Relaxed structures from a DFT study of a single Mo adatom on Ta(110) with Bi in a quarter of its top layer

They can include metastable forms and reference structures, such as a clean host or a free molecule. Learned potentials proposed many of the starting structures, and made any amorphous part.

A clean slab (Bi4Ta60), relaxed in r2SCAN+rVV10 with the first 32 atoms held:
64
Lattice="11.4114 0 0 -3.8038 10.7588 0 0 0 22.5" pbc="T T F"
Ta 0 0 2
Ta 2.853 0 2
Ta 5.706 0 2
Ta 8.559 0 2
Ta -0.951 2.69 2
Ta 1.902 2.69 2
Ta 4.755 2.69 2
Ta 7.608 2.69 2
Ta -1.902 5.38 2
Ta 0.951 5.379 2
Ta 3.804 5.38 2
Ta 6.657 5.379 2
Ta -2.853 8.069 2
Ta 0 8.069 2
Ta 2.853 8.069 2
Ta 5.706 8.069 2
Ta 0.951 1.345 4.329
Ta 3.804 1.345 4.329
Ta 6.657 1.345 4.329
Ta 9.51 1.345 4.329
Ta 0 4.035 4.329
Ta 2.853 4.035 4.329
Ta 5.706 4.035 4.329
Ta 8.559 4.035 4.329
Ta -0.951 6.724 4.329
Ta 1.902 6.724 4.329
Ta 4.755 6.724 4.329
Ta 7.608 6.724 4.329
Ta -1.902 9.414 4.329
Ta 0.951 9.414 4.329
Ta 3.804 9.414 4.329
Ta 6.657 9.414 4.329
Ta 4.733 2.705 6.611
Ta 10.439 2.705 6.611
Ta 0.973 5.364 6.611
Ta 6.678 5.364 6.611
Ta 2.831 8.085 6.611
Ta 8.537 8.085 6.611
Ta -0.929 10.743 6.611
Ta 4.777 10.743 6.611
Ta 1.906 2.695 6.686
Ta 7.612 2.695 6.686
Ta 3.8 5.374 6.686
Ta 9.506 5.374 6.686
Ta 0.004 8.075 6.686
Ta 5.71 8.075 6.686
Ta 1.898 10.753 6.686
Ta 7.604 10.753 6.686
Ta 3.804 1.345 8.808
Ta 9.51 1.345 8.808
Ta 0 4.035 8.808
Ta 5.706 4.035 8.808
Ta 1.902 6.724 8.808
Ta 7.608 6.724 8.808
Ta -1.902 9.414 8.808
Ta 3.804 9.414 8.808
Ta 2.853 4.035 8.98
Ta 8.559 4.035 8.98
Ta 0.951 9.414 8.98
Ta 6.657 9.414 8.98
Bi 0.951 1.345 9.562
Bi 6.657 1.345 9.562
Bi -0.951 6.724 9.562
Bi 4.755 6.724 9.562

A clean slab (Bi4Ta60), relaxed in PBEsol with the first 32 atoms held:
64
Lattice="11.3674 0 0 -3.7891 10.7173 0 0 0 22.4132" pbc="T T F"
Ta 0 0 1.992
Ta 2.842 0 1.992
Ta 5.684 0 1.992
Ta 8.526 0 1.992
Ta -0.947 2.679 1.992
Ta 1.895 2.679 1.992
Ta 4.736 2.679 1.992
Ta 7.578 2.679 1.992
Ta -1.895 5.359 1.992
Ta 0.947 5.359 1.992
Ta 3.789 5.359 1.992
Ta 6.631 5.359 1.992
Ta -2.842 8.038 1.992
Ta 0 8.038 1.992
Ta 2.842 8.038 1.992
Ta 5.684 8.038 1.992
Ta 0.947 1.34 4.313
Ta 3.789 1.34 4.313
Ta 6.631 1.34 4.313
Ta 9.473 1.34 4.313
Ta 0 4.019 4.313
Ta 2.842 4.019 4.313
Ta 5.684 4.019 4.313
Ta 8.525 4.019 4.313
Ta -0.947 6.698 4.313
Ta 1.895 6.698 4.313
Ta 4.736 6.698 4.313
Ta 7.578 6.698 4.313
Ta -1.895 9.378 4.313
Ta 0.947 9.378 4.313
Ta 3.789 9.378 4.313
Ta 6.631 9.378 4.313
Ta 4.716 2.694 6.585
Ta 10.4 2.694 6.585
Ta 0.968 5.344 6.585
Ta 6.651 5.344 6.585
Ta 2.822 8.052 6.585
Ta 8.505 8.052 6.585
Ta -0.927 10.703 6.585
Ta 4.757 10.703 6.585
Ta 1.897 2.683 6.658
Ta 7.581 2.683 6.658
Ta 3.787 5.355 6.658
Ta 9.47 5.355 6.658
Ta 0.002 8.041 6.658
Ta 5.686 8.041 6.658
Ta 1.892 10.714 6.658
Ta 7.576 10.714 6.658
Ta 3.789 1.34 8.769
Ta 9.473 1.34 8.769
Ta 0 4.019 8.769
Ta 5.684 4.019 8.769
Ta 1.895 6.698 8.769
Ta 7.578 6.698 8.769
Ta -1.895 9.378 8.769
Ta 3.789 9.378 8.769
Ta 2.842 4.019 8.929
Ta 8.525 4.019 8.929
Ta 0.947 9.378 8.929
Ta 6.631 9.378 8.929
Bi 0.947 1.34 9.547
Bi 6.631 1.34 9.547
Bi -0.947 6.698 9.547
Bi 4.736 6.698 9.547

A clean slab (Bi4Ta60), relaxed in RPBE with the first 32 atoms held:
64
Lattice="11.5673 0 0 -3.8558 10.9058 0 0 0 22.8073" pbc="T T F"
Ta 0 0 2.027
Ta 2.892 0 2.027
Ta 5.784 0 2.027
Ta 8.675 0 2.027
Ta -0.964 2.727 2.027
Ta 1.928 2.727 2.027
Ta 4.82 2.727 2.027
Ta 7.712 2.727 2.027
Ta -1.928 5.453 2.027
Ta 0.964 5.453 2.027
Ta 3.856 5.453 2.027
Ta 6.748 5.453 2.027
Ta -2.892 8.179 2.027
Ta 0 8.179 2.027
Ta 2.892 8.179 2.027
Ta 5.784 8.179 2.027
Ta 0.964 1.363 4.388
Ta 3.856 1.363 4.388
Ta 6.748 1.363 4.388
Ta 9.639 1.363 4.388
Ta 0 4.09 4.388
Ta 2.892 4.09 4.388
Ta 5.784 4.09 4.388
Ta 8.675 4.09 4.388
Ta -0.964 6.816 4.388
Ta 1.928 6.816 4.388
Ta 4.82 6.816 4.388
Ta 7.712 6.816 4.388
Ta -1.928 9.543 4.388
Ta 0.964 9.543 4.388
Ta 3.856 9.543 4.388
Ta 6.748 9.543 4.388
Ta 4.793 2.746 6.697
Ta 10.576 2.746 6.697
Ta 0.991 5.434 6.697
Ta 6.775 5.434 6.697
Ta 2.865 8.198 6.697
Ta 8.649 8.198 6.697
Ta -0.937 10.887 6.697
Ta 4.847 10.887 6.697
Ta 0.002 0.003 6.787
Ta 5.785 0.003 6.787
Ta 1.926 2.724 6.787
Ta 7.71 2.724 6.787
Ta -1.926 5.455 6.787
Ta 3.858 5.455 6.787
Ta -0.002 8.177 6.787
Ta 5.782 8.177 6.787
Ta 3.856 1.363 8.905
Ta 9.639 1.363 8.905
Ta 0 4.09 8.905
Ta 5.784 4.09 8.905
Ta 1.928 6.816 8.905
Ta 7.712 6.816 8.905
Ta -1.928 9.543 8.905
Ta 3.856 9.543 8.905
Ta 2.892 4.09 9.079
Ta 8.675 4.09 9.079
Ta 0.964 9.543 9.079
Ta 6.748 9.543 9.079
Bi 0.964 1.363 9.784
Bi 6.748 1.363 9.784
Bi -0.964 6.816 9.784
Bi 4.82 6.816 9.784
